Relaxed structures from a DFT study of these cases:
- N on O's site with added F near the interface of amorphous Al2O3 on amorphous InGaZnO4
- N on O's site near the interface of amorphous Al2O3 on amorphous InGaZnO4

They can include metastable forms and reference structures, such as a clean host or a free molecule. Learned potentials proposed many of the starting structures, and made any amorphous part.

A periodic cell (Al52FGa20In20NO157Zn20, charge +3, net moment 1 μB), relaxed in r2SCAN:
271
Lattice="11 0 0 0 11 0 0 0 25.6374" pbc="T T T"
O 7.564 9.484 0.244
Ga 8.285 3.759 0.326
O 0.268 9.922 0.268
In 2.572 3.947 0.523
O 5.651 7.173 0.598
Zn 6.986 0.265 0.74
Zn 3.567 0.513 0.711
Ga 5.693 5.305 1.066
O 8.971 5.335 1.084
In 3.567 7.511 1.109
In 9.399 9.095 1.065
O 5.868 3.245 1.184
In 10.946 6.151 1.18
O 1.391 7.719 1.161
O 3.843 5.367 1.392
O 9.086 2.663 1.604
O 3.112 2.188 1.666
Zn 10.978 2.914 1.652
O 3.304 9.826 1.668
O 0.422 0.993 1.766
Zn 1.432 9.634 1.873
O 0.937 4.486 2.177
O 5.773 0.28 2.372
O 8.731 10.658 2.413
Ga 5.711 2.113 2.552
O 9.599 7.563 2.552
O 6.403 5.604 2.842
Zn 8.436 5.837 2.925
Ga 10.31 0.338 3.05
O 4.308 7.708 3.104
Ga 2.797 2.023 3.448
Zn 8.776 2.915 3.478
O 0.317 9.752 3.49
In 4.223 9.901 3.552
O 0.98 6.74 3.719
O 7.098 2.111 3.79
Zn 4.921 4.748 3.847
O 4.543 2.73 3.883
Ga 1.298 4.906 3.965
Ga 10.656 8.007 4.01
In 7.327 10.932 4.105
O 9.376 4.561 4.221
Zn 2.821 7.143 4.2
O 2.894 0.424 4.321
In 6.058 7.363 4.289
O 10.056 1.505 4.448
O 1.607 3.042 4.357
O 5.971 9.424 4.53
O 3.177 5.226 4.565
O 7.946 6.952 5.014
Zn 1.511 10.182 5.012
O 2.882 8.84 5.089
Ga 5.717 2.477 5.415
O 6.189 4.275 5.419
O 8.724 10.049 5.428
Zn 0.061 2.998 5.578
O 10.672 8.201 5.818
O 6.574 0.97 5.921
O 0.827 4.933 5.901
In 8.322 5.044 5.922
O 5.052 6.833 6.104
In 2.751 4.078 6.343
In 9.728 0.562 6.38
O 4.159 2.451 6.601
Zn 0.31 6.57 6.745
In 8.674 8.273 6.673
O 0.783 10.803 6.709
Zn 2.719 0.947 6.891
In 3.804 8.259 6.874
O 9.685 2.682 6.971
O 1.482 2.549 7.121
Zn 5.633 5.278 7.077
O 4.127 10.398 7.185
O 9.435 6.273 7.314
O 1.741 7.698 7.612
In 6.298 10.82 7.564
O 6.92 8.842 7.712
O 7.332 4.538 7.761
Ga 0.743 9.276 7.811
O 8.376 0.482 8.016
O 4.025 4.628 8.059
In 7.999 2.601 8.38
Ga 4.34 2.638 8.547
O 10.071 9.111 8.575
O 6.031 1.875 8.666
In 0.179 3.11 8.653
O 3.221 1.146 8.978
Zn 8.521 5.612 8.963
O 4.163 8.283 8.97
Ga 3.776 10.228 9.036
O 1.897 9.821 9.269
O 9.35 3.855 9.528
In 6.266 8.107 9.58
Zn 2.213 7.742 9.684
O 10.8 1.336 9.759
O 8.244 7.327 9.784
O 5.528 10.367 9.825
In 9.362 10.818 9.753
Ga 4.304 5.23 9.867
O 5.96 6.012 9.899
Zn 1.545 0.589 9.999
O 1.513 3.986 9.985
O 4.321 3.403 10.334
O 0.492 6.976 10.312
Ga 9.884 7.835 10.427
Zn 6.149 1.252 10.535
O 8.072 1.326 10.551
O 3.164 6.369 10.752
Ga 2.681 3.08 11.166
O 9.809 9.485 11.3
In 9.336 2.698 11.377
O 2.164 1.39 11.636
In 0.897 5.38 11.598
Zn 6.89 5.608 11.667
O 3.164 9.104 11.739
Zn 4.718 10.205 11.762
Ga 4.205 7.322 12.033
O 5.751 8.492 12.031
O 9.529 6.728 12.065
O 5.183 1.011 12.168
O 7.83 3.994 12.196
O 10.838 3.602 12.315
O 2.486 4.209 12.574
O 5.252 5.85 12.62
N 8.331 6.803 12.572
O 10.28 0.72 12.905
Ga 1.085 1.22 13.088
Ga 10.267 9.734 13.063
O 8.261 7.915 13.401
Ga 2.328 9.027 13.392
Zn 3.767 5.109 13.538
O 3.183 7.257 13.586
O 0.541 8.394 13.568
Ga 6.051 1.075 13.715
O 0.457 5.615 13.719
Ga 6.527 8.489 13.751
Al 7.954 3.688 13.881
O 7.621 1.96 13.957
O 1.679 10.726 13.963
Al 0.103 3.939 14.078
O 6.34 10.275 14.3
O 1 2.447 14.384
F 6.991 4.958 14.676
Al 0.52 7.006 14.724
O 9.442 9.982 14.662
O 9.46 3.558 14.792
In 9.348 1.062 14.955
O 3.171 9.175 15.167
O 5.841 7.535 15.265
O 4.077 5.665 15.434
Al 3.545 7.453 15.421
O 5.335 1.405 15.456
Al 2.042 10.41 15.741
Al 5.781 5.704 15.839
O 1.902 6.723 15.78
O 3.062 3.399 15.858
O 10.27 7.298 15.935
Al 6.232 10.937 15.99
Al 1.43 2.472 16.137
O 0.629 4.209 16.093
Al 9.859 9.061 16.079
Al 2.37 5.019 16.169
O 7.904 0.258 16.394
O 2.33 0.991 16.372
O 0.495 9.733 16.435
Al 4.564 2.708 16.462
O 10.588 1.827 16.567
O 8.259 8.403 16.604
Al 9.86 3.52 16.681
O 5.758 4.067 16.708
O 5.506 9.663 16.886
O 8.872 5.012 16.955
Al 8.927 6.76 16.973
Al 6.547 8.202 16.95
O 8.1 2.722 17.296
O 6.785 6.341 17.27
O 3.967 7.574 17.342
Al 7.303 4.233 17.575
O 2.757 10.117 17.724
Al 7.931 1.11 17.926
O 2.511 5.164 17.925
Al 4.185 9.217 17.943
O 4.308 1.938 18.006
O 1.557 2.572 18.113
Al 2.654 1.028 18.227
Al 1.02 9.574 18.15
Al 2.776 6.808 18.427
O 10.31 3.487 18.53
O 1.438 7.911 18.593
O 6.458 0.458 18.657
Al 10.906 1.759 18.691
Al 1.18 4.257 18.744
O 10.277 9.073 18.69
O 6.666 8.364 18.769
O 0.919 0.21 18.877
O 9.356 0.79 18.876
O 0.113 5.702 18.925
O 8.96 6.787 18.855
Al 7.144 6.668 19.145
O 7.523 4.744 19.279
Al 9.476 4.941 19.268
Al 10.814 7.417 19.295
Al 5.122 1.456 19.541
O 4.54 9.283 19.706
Al 9.5 10.261 19.744
O 3.365 0.826 19.95
Al 6.363 9.88 19.858
O 3.485 6.685 20.034
O 1.869 4.231 20.43
O 5.954 6.301 20.383
O 0.449 1.922 20.487
O 6.029 2.766 20.474
O 7.993 10.062 20.525
Al 0.965 0.202 20.78
Al 4.863 7.7 20.842
O 5.612 0.305 20.922
Al 6.112 4.557 20.88
O 2.012 9.728 20.862
O 9.707 4.783 20.99
O 0.054 7.442 21.035
Al 3.726 10.38 21.026
Al 2.946 5.447 21.158
O 10.429 10.399 21.172
O 6.22 8.713 21.51
Al 1.286 2.975 21.558
O 4.372 4.512 21.678
Al 1.634 8.178 21.828
Al 6.625 1.621 21.863
Al 0.043 5.779 21.894
O 3.601 8.315 22.032
O 1.813 6.302 22.207
Al 7.596 9.585 22.192
O 8.279 2.336 22.285
O 7.178 4.834 22.339
Al 8.863 4.189 22.461
O 1.013 0.477 22.581
O 2.674 2.458 22.574
O 0.387 3.986 22.659
O 3.871 10.937 22.799
Al 10.604 10.252 22.947
O 7.011 0.088 23.042
Al 4.143 3.331 22.974
O 9.067 9.07 23.046
O 5.608 2.357 23.153
O 9.771 5.932 23.158
O 0.761 8.859 23.313
Al 2.478 0.847 23.366
O 5.015 6.473 23.477
Al 6.556 5.78 23.72
Al 4.142 7.943 23.661
Al 9.266 7.458 23.823
Al 5.362 10.854 23.782
Al 8.712 1.719 23.912
O 10.008 0.539 24.235
O 9.313 3.537 24.244
O 7.559 7.176 24.212
O 5.359 9.143 24.268
Al 0.096 3.95 24.373
O 4.077 3.486 24.726
O 2.831 8.053 24.797
O 2.155 0.517 25.018
Al 5.722 2.639 25.052
O 6.681 4.623 25.097
Al 1.047 8.399 25.05
O 7.502 1.956 25.206
O 1.009 5.169 25.225
Al 6.55 8.243 25.22
O 5.205 0.816 25.275
O 10.27 7.667 25.269
O 0.613 2.59 25.364
Al 0.454 0.756 25.543

A periodic cell (Al52FGa20In20NO157Zn20, charge +3, net moment 1 μB), relaxed in r2SCAN:
271
Lattice="11 0 0 0 11 0 0 0 25.6374" pbc="T T T"
O 7.553 9.491 0.219
O 0.264 9.922 0.246
Ga 8.308 3.753 0.312
In 2.582 3.944 0.517
Zn 6.996 0.275 0.73
Zn 3.566 0.527 0.689
O 5.681 7.198 0.673
In 9.388 9.096 1.02
Ga 5.697 5.308 1.064
O 8.972 5.323 1.112
In 3.567 7.502 1.105
O 5.845 3.247 1.169
In 10.94 6.148 1.178
O 1.386 7.727 1.177
O 3.844 5.369 1.392
O 9.098 2.656 1.609
Zn 10.994 2.911 1.643
O 3.119 2.179 1.695
O 3.274 9.887 1.716
O 0.422 0.98 1.752
Zn 1.405 9.65 1.856
O 0.929 4.486 2.197
O 5.768 0.298 2.396
O 8.698 10.675 2.375
Ga 5.679 2.139 2.547
O 9.572 7.577 2.528
O 6.367 5.593 2.864
Zn 8.406 5.845 2.933
Ga 10.271 0.358 3.016
O 4.246 7.726 3.119
Ga 2.799 2.037 3.474
Zn 8.78 2.942 3.471
O 0.28 9.762 3.481
In 4.178 9.915 3.582
O 0.931 6.713 3.749
O 7.073 2.174 3.79
O 4.537 2.743 3.907
Zn 4.882 4.758 3.878
Ga 1.259 4.88 3.999
Ga 10.63 8.009 3.975
In 7.283 10.948 4.057
Zn 2.76 7.14 4.192
O 9.333 4.579 4.266
In 5.982 7.356 4.287
O 10.024 1.504 4.442
O 1.574 3.025 4.358
O 2.879 0.476 4.472
O 3.132 5.227 4.597
O 5.925 9.437 4.562
O 7.885 6.929 4.966
Zn 1.421 10.194 5.017
O 2.8 8.857 5.084
O 8.685 10.027 5.345
Ga 5.786 2.526 5.418
O 6.124 4.355 5.489
Zn 0.098 2.922 5.628
O 10.597 8.136 5.794
O 6.688 1.019 5.93
In 8.217 5.029 5.934
O 0.8 4.879 5.966
O 5.019 6.865 6.136
In 9.642 0.536 6.343
In 2.778 4.088 6.402
In 8.595 8.247 6.519
Zn 2.881 0.957 6.63
O 4.241 2.425 6.588
Zn 0.189 6.51 6.734
O 0.627 10.735 6.698
In 3.724 8.269 6.848
O 1.569 2.449 7.111
O 9.772 2.587 7.06
O 4.129 10.424 7.185
Zn 5.585 5.348 7.283
O 9.29 6.318 7.395
In 6.289 10.863 7.548
O 1.646 7.66 7.601
O 6.999 8.895 7.709
O 7.38 4.361 7.764
Ga 0.7 9.265 7.809
O 8.399 0.397 8.057
O 3.952 4.514 8.124
In 8.064 2.508 8.472
Ga 4.376 2.653 8.547
O 10.04 8.991 8.648
O 6.056 1.803 8.677
In 0.253 2.987 8.665
O 4.049 8.346 8.934
Zn 8.414 5.494 9.008
Ga 3.745 10.272 9.047
O 3.296 1.161 9.133
O 5.884 6.108 9.188
O 1.841 9.807 9.25
In 6.136 8.14 9.396
O 9.391 3.739 9.639
Zn 2.16 7.635 9.586
O 10.805 1.216 9.834
O 5.546 10.293 9.845
In 9.302 10.719 9.815
Zn 1.591 0.529 10.087
O 1.551 3.767 10.082
Ga 4.571 5.254 10.164
O 8.225 7.061 10.224
Ga 9.931 7.83 10.175
O 4.527 3.381 10.377
O 0.432 6.856 10.365
Zn 6.153 1.252 10.548
O 8.099 1.288 10.609
O 3.147 6.376 10.7
Ga 2.887 2.949 11.181
N 7.527 4.123 11.248
O 9.737 9.313 11.317
In 9.702 2.322 11.441
In 1.12 5.273 11.598
O 2.192 1.34 11.71
O 3.217 9.184 11.735
O 5.394 5.911 11.943
Zn 7.186 6.885 11.919
Zn 4.811 10.247 11.855
Ga 4.149 7.446 11.957
O 5.263 1.053 12.216
O 7.896 4.633 12.232
O 5.797 8.511 12.188
O 10.554 3.887 12.336
O 2.791 4.199 12.498
O 10.27 0.896 12.887
Ga 9.811 8.983 13.142
Ga 1.098 1.157 13.162
O 8.218 7.884 13.284
Zn 4.175 5.054 13.422
O 0.549 8.257 13.425
Ga 2.302 9.043 13.365
O 3.263 7.243 13.528
O 0.659 5.577 13.666
Ga 6.152 1.268 13.758
O 7.79 2.097 13.884
F 5.965 3.788 13.865
Ga 6.651 8.648 13.944
O 1.669 10.687 13.999
Al 0.018 4.003 14.099
O 1 2.541 14.303
O 6.438 10.424 14.338
Al 7.714 3.833 14.369
Al 0.673 6.967 14.659
O 9.527 9.901 14.684
In 9.413 0.996 14.899
O 9.416 3.785 14.9
O 7.458 5.516 15.003
O 3.207 9.173 15.102
O 4.187 5.664 15.318
O 5.763 7.638 15.293
Al 3.675 7.473 15.37
O 5.426 1.475 15.486
O 10.23 7.212 15.613
O 3.085 3.411 15.821
O 2.004 6.753 15.758
Al 2.08 10.383 15.753
Al 5.856 5.751 15.87
Al 8.67 6.469 16.026
Al 6.282 0.007 16.058
Al 1.423 2.512 16.086
O 0.656 4.258 16.076
Al 2.426 5.034 16.114
Al 9.879 8.945 16.166
O 2.293 1.007 16.318
O 7.983 0.293 16.399
Al 4.604 2.778 16.433
O 8.208 8.206 16.382
O 0.542 9.628 16.39
O 10.581 1.881 16.483
Al 9.866 3.584 16.732
O 5.829 4.086 16.67
O 5.547 9.695 16.902
Al 6.563 8.194 17.02
O 8.949 5.153 17.194
O 8.109 2.832 17.261
O 3.97 7.608 17.328
O 6.665 6.359 17.405
Al 7.304 4.351 17.652
O 2.767 10.144 17.661
Al 7.986 1.21 17.902
O 2.542 5.189 17.875
Al 4.19 9.245 17.917
O 4.312 1.985 17.958
O 1.563 2.59 18.079
Al 1.015 9.581 18.111
Al 2.664 1.071 18.169
Al 2.742 6.844 18.392
O 10.346 3.511 18.538
O 10.193 9.097 18.528
O 6.491 0.551 18.597
O 1.404 7.952 18.602
Al 10.946 1.8 18.726
Al 1.192 4.301 18.703
O 0.925 0.207 18.849
O 6.797 8.471 18.776
O 9.387 0.852 18.868
O 0.152 5.745 18.902
Al 7.245 6.764 19.226
Al 9.494 5.046 19.265
Al 10.725 7.432 19.305
O 7.498 4.745 19.36
O 8.981 6.828 19.371
Al 5.137 1.519 19.492
O 4.572 9.316 19.671
Al 9.505 10.287 19.686
Al 6.399 9.939 19.84
O 3.381 0.868 19.887
O 3.479 6.724 19.991
O 1.906 4.245 20.389
O 5.967 6.374 20.394
O 0.502 1.912 20.489
O 6.018 2.797 20.471
O 8.013 10.187 20.532
Al 1.007 0.188 20.756
Al 6.162 4.611 20.834
Al 4.865 7.746 20.801
O 5.608 0.345 20.872
O 2.099 9.755 20.868
O 9.809 4.699 20.979
O 0.137 7.471 21.028
Al 3.787 10.465 20.978
Al 2.973 5.473 21.12
O 10.484 10.339 21.1
Al 1.329 3.002 21.529
O 6.229 8.777 21.484
O 4.402 4.562 21.673
Al 6.623 1.654 21.846
Al 1.686 8.173 21.805
Al 0.085 5.783 21.862
O 3.63 8.249 22.044
O 1.851 6.287 22.208
Al 7.614 9.622 22.17
O 8.285 2.343 22.273
O 7.209 4.854 22.326
Al 8.891 4.195 22.421
O 2.717 2.444 22.53
O 1.021 0.459 22.565
O 0.474 3.991 22.675
O 3.902 10.942 22.776
Al 10.629 10.236 22.899
O 7.003 0.106 23.031
Al 4.158 3.362 22.952
O 9.083 9.081 23.018
O 9.797 5.935 23.121
O 5.625 2.392 23.151
Al 2.494 0.843 23.334
O 0.788 8.856 23.301
O 5.035 6.444 23.626
Al 6.593 5.767 23.722
Al 4.147 7.91 23.673
Al 9.287 7.46 23.783
Al 5.372 10.834 23.78
Al 8.722 1.725 23.892
O 10.019 0.542 24.208
O 9.339 3.54 24.23
O 7.587 7.174 24.215
O 5.355 9.129 24.272
Al 0.122 3.952 24.363
O 4.071 3.479 24.717
O 2.838 8.06 24.817
O 2.165 0.522 24.994
Al 5.728 2.643 25.035
Al 1.049 8.396 25.036
O 6.71 4.621 25.11
O 7.517 1.963 25.201
O 1.014 5.17 25.245
O 10.278 7.661 25.248
Al 6.549 8.223 25.213
O 5.218 0.812 25.272
O 0.631 2.593 25.368
Al 0.457 0.756 25.509

A periodic cell (Al52FGa20In20NO157Zn20, charge +1, net moment 1 μB), relaxed in r2SCAN:
271
Lattice="11 0 0 0 11 0 0 0 25.6374" pbc="T T T"
O 7.575 9.495 0.197
O 0.282 9.924 0.234
Ga 8.302 3.774 0.318
In 2.576 3.952 0.501
Zn 7.019 0.279 0.722
Zn 3.576 0.53 0.693
O 5.698 7.193 0.653
In 9.406 9.092 1.029
Ga 5.693 5.306 1.072
O 8.97 5.341 1.116
In 3.575 7.515 1.086
O 5.852 3.243 1.162
In 10.947 6.156 1.2
O 1.39 7.729 1.151
O 3.839 5.387 1.33
O 3.107 2.199 1.647
O 9.093 2.667 1.592
Zn 10.991 2.904 1.64
O 3.32 9.824 1.621
O 0.423 0.98 1.733
Zn 1.443 9.649 1.85
O 0.936 4.474 2.179
O 5.795 0.291 2.349
O 8.732 10.665 2.362
Ga 5.729 2.128 2.548
O 9.6 7.579 2.535
O 6.375 5.563 2.86
Ga 10.311 0.326 3.022
Zn 8.426 5.842 2.967
O 4.262 7.7 3.096
Ga 2.811 2.029 3.433
Zn 8.8 2.912 3.475
O 0.331 9.751 3.479
In 4.221 9.884 3.517
O 0.959 6.713 3.703
O 7.107 2.128 3.789
O 4.554 2.715 3.879
Zn 4.933 4.724 3.935
Ga 1.287 4.876 3.977
Ga 10.668 8.011 3.988
In 7.315 10.925 4.062
O 2.889 0.394 4.231
Zn 2.789 7.129 4.206
O 1.6 3.012 4.349
O 9.348 4.551 4.266
In 5.997 7.325 4.289
O 10.054 1.487 4.418
O 5.972 9.395 4.488
O 3.156 5.213 4.561
O 7.909 6.885 4.957
Zn 1.524 10.22 5.009
O 2.857 8.834 5.093
O 8.733 10.008 5.336
Ga 5.722 2.454 5.445
O 6.132 4.271 5.513
Zn 0.067 2.957 5.598
O 10.626 8.129 5.805
O 6.601 0.927 5.896
O 0.812 4.888 5.911
In 8.231 4.984 5.953
O 5.046 6.825 6.135
In 9.693 0.521 6.344
In 2.773 4.051 6.359
In 8.603 8.226 6.532
O 4.157 2.345 6.563
Zn 0.206 6.492 6.746
O 0.722 10.736 6.705
In 3.769 8.244 6.874
Zn 2.745 0.926 6.955
O 9.716 2.58 6.984
O 1.493 2.479 7.102
O 4.101 10.388 7.227
Zn 5.598 5.342 7.339
O 9.317 6.296 7.392
O 1.678 7.63 7.603
In 6.272 10.839 7.584
O 6.985 8.857 7.727
O 7.379 4.38 7.791
Ga 0.724 9.232 7.801
O 8.395 0.381 8.023
O 3.942 4.487 8.06
In 8.066 2.501 8.442
Ga 4.365 2.675 8.521
O 6.037 1.819 8.634
O 10.055 8.978 8.63
In 0.251 3.002 8.679
Zn 8.482 5.456 9.035
O 4.081 8.312 8.977
O 3.231 1.167 9.065
Ga 3.742 10.227 9.097
O 5.879 6.074 9.251
O 1.843 9.787 9.264
O 9.463 3.736 9.548
In 6.192 8.118 9.481
Zn 2.198 7.585 9.578
O 10.78 1.222 9.832
In 9.285 10.721 9.807
O 5.507 10.35 9.873
Zn 1.543 0.506 10.096
O 1.615 3.775 10.057
Ga 9.953 7.816 10.162
Ga 4.64 5.232 10.302
O 8.271 7.002 10.259
O 4.533 3.353 10.37
O 0.468 6.858 10.371
Zn 6.111 1.338 10.545
O 8.058 1.287 10.551
O 3.166 6.355 10.749
Ga 2.885 2.926 11.175
O 9.757 9.306 11.302
In 9.566 2.435 11.405
N 7.581 3.92 11.564
In 1.177 5.266 11.581
O 2.186 1.317 11.707
O 3.213 9.214 11.752
Zn 4.828 10.272 11.864
O 5.381 5.903 12.028
Zn 7.281 6.67 11.98
Ga 4.151 7.463 11.986
O 5.235 1.098 12.231
O 5.78 8.518 12.18
O 10.69 3.833 12.287
O 2.824 4.161 12.512
O 7.906 4.711 12.523
O 10.207 0.986 12.862
Ga 1.037 1.19 13.126
Ga 9.788 8.959 13.112
O 8.207 7.864 13.292
O 0.534 8.259 13.433
Ga 2.276 9.075 13.358
Zn 4.2 4.999 13.457
O 3.237 7.284 13.548
O 0.697 5.564 13.672
Ga 6.129 1.344 13.76
O 7.771 2.143 13.913
Ga 6.627 8.647 13.897
F 5.887 3.763 13.985
Al 0.021 3.994 14.045
O 1.594 10.709 13.994
Al 7.734 3.937 14.239
O 0.996 2.544 14.321
O 6.426 10.438 14.302
Al 0.676 6.96 14.648
O 9.511 9.921 14.634
In 9.382 1.028 14.868
O 9.428 3.841 14.879
O 7.425 5.528 15.071
O 3.167 9.206 15.117
O 4.165 5.687 15.337
O 5.752 7.665 15.301
Al 3.654 7.5 15.366
O 5.407 1.479 15.502
O 10.216 7.212 15.584
Al 2.023 10.406 15.74
O 3.08 3.419 15.836
O 1.986 6.771 15.78
Al 5.828 5.764 15.911
Al 6.275 0.004 16.009
Al 8.66 6.475 16.034
Al 1.411 2.525 16.092
O 0.662 4.266 16.13
Al 2.421 5.047 16.12
Al 9.861 8.953 16.085
O 2.267 1.013 16.33
O 7.968 0.292 16.39
O 8.217 8.22 16.396
O 0.495 9.645 16.407
O 10.559 1.894 16.479
Al 4.599 2.787 16.451
Al 9.86 3.603 16.711
O 5.774 4.119 16.758
O 5.54 9.723 16.904
Al 6.561 8.222 17.012
O 8.943 5.167 17.212
O 8.1 2.839 17.262
O 3.961 7.632 17.327
O 6.653 6.396 17.428
Al 7.297 4.351 17.652
O 2.739 10.154 17.68
Al 7.975 1.214 17.889
O 2.545 5.202 17.884
Al 4.176 9.27 17.907
O 4.295 1.974 17.967
O 1.554 2.593 18.092
Al 0.987 9.589 18.127
Al 2.644 1.07 18.176
Al 2.735 6.862 18.383
O 10.335 3.523 18.536
O 6.493 0.564 18.622
O 1.394 7.957 18.604
O 10.203 9.109 18.606
Al 10.93 1.815 18.724
Al 1.175 4.315 18.679
O 6.801 8.503 18.775
O 0.906 0.222 18.858
O 9.373 0.865 18.868
O 0.139 5.76 18.904
Al 7.237 6.788 19.216
Al 9.483 5.056 19.258
Al 10.714 7.446 19.319
O 7.492 4.749 19.362
O 8.97 6.836 19.387
Al 5.126 1.523 19.498
O 4.566 9.33 19.664
Al 9.497 10.313 19.709
Al 6.396 9.963 19.835
O 3.36 0.873 19.903
O 3.477 6.74 19.983
O 1.893 4.26 20.377
O 5.965 6.388 20.386
O 0.486 1.927 20.495
O 6.014 2.802 20.468
O 8.003 10.211 20.546
Al 1 0.205 20.761
Al 6.165 4.619 20.818
Al 4.864 7.759 20.789
O 5.591 0.352 20.879
O 2.079 9.759 20.864
O 9.806 4.702 20.975
O 0.131 7.474 21.04
Al 3.772 10.461 20.982
Al 2.971 5.481 21.101
O 10.47 10.377 21.123
Al 1.328 3.018 21.52
O 6.227 8.783 21.479
O 4.398 4.567 21.648
Al 6.621 1.656 21.843
Al 1.68 8.182 21.806
Al 0.086 5.784 21.859
O 3.631 8.275 22.03
O 1.857 6.296 22.198
Al 7.608 9.626 22.173
O 8.284 2.346 22.266
O 7.205 4.86 22.316
Al 8.885 4.203 22.415
O 2.72 2.458 22.516
O 1.029 0.473 22.568
O 0.481 4.006 22.673
O 3.895 10.946 22.776
Al 4.164 3.375 22.937
Al 10.628 10.251 22.91
O 6.993 0.109 23.026
O 9.079 9.087 23.015
O 5.629 2.406 23.139
O 9.794 5.942 23.112
Al 2.499 0.864 23.335
O 0.783 8.865 23.296
O 5.033 6.444 23.583
Al 6.589 5.771 23.716
Al 4.151 7.912 23.657
Al 9.286 7.466 23.78
Al 5.366 10.834 23.778
Al 8.727 1.741 23.891
O 10.017 0.548 24.203
O 9.333 3.554 24.217
O 7.584 7.178 24.197
O 5.359 9.126 24.264
Al 0.113 3.963 24.359
O 4.073 3.489 24.697
O 2.833 8.045 24.783
O 2.172 0.54 24.989
Al 5.726 2.645 25.029
Al 1.051 8.394 25.031
O 6.71 4.625 25.1
O 7.517 1.965 25.188
O 1 5.181 25.238
O 10.276 7.665 25.24
Al 6.561 8.23 25.21
O 5.215 0.822 25.251
O 0.617 2.596 25.349
Al 0.465 0.759 25.508
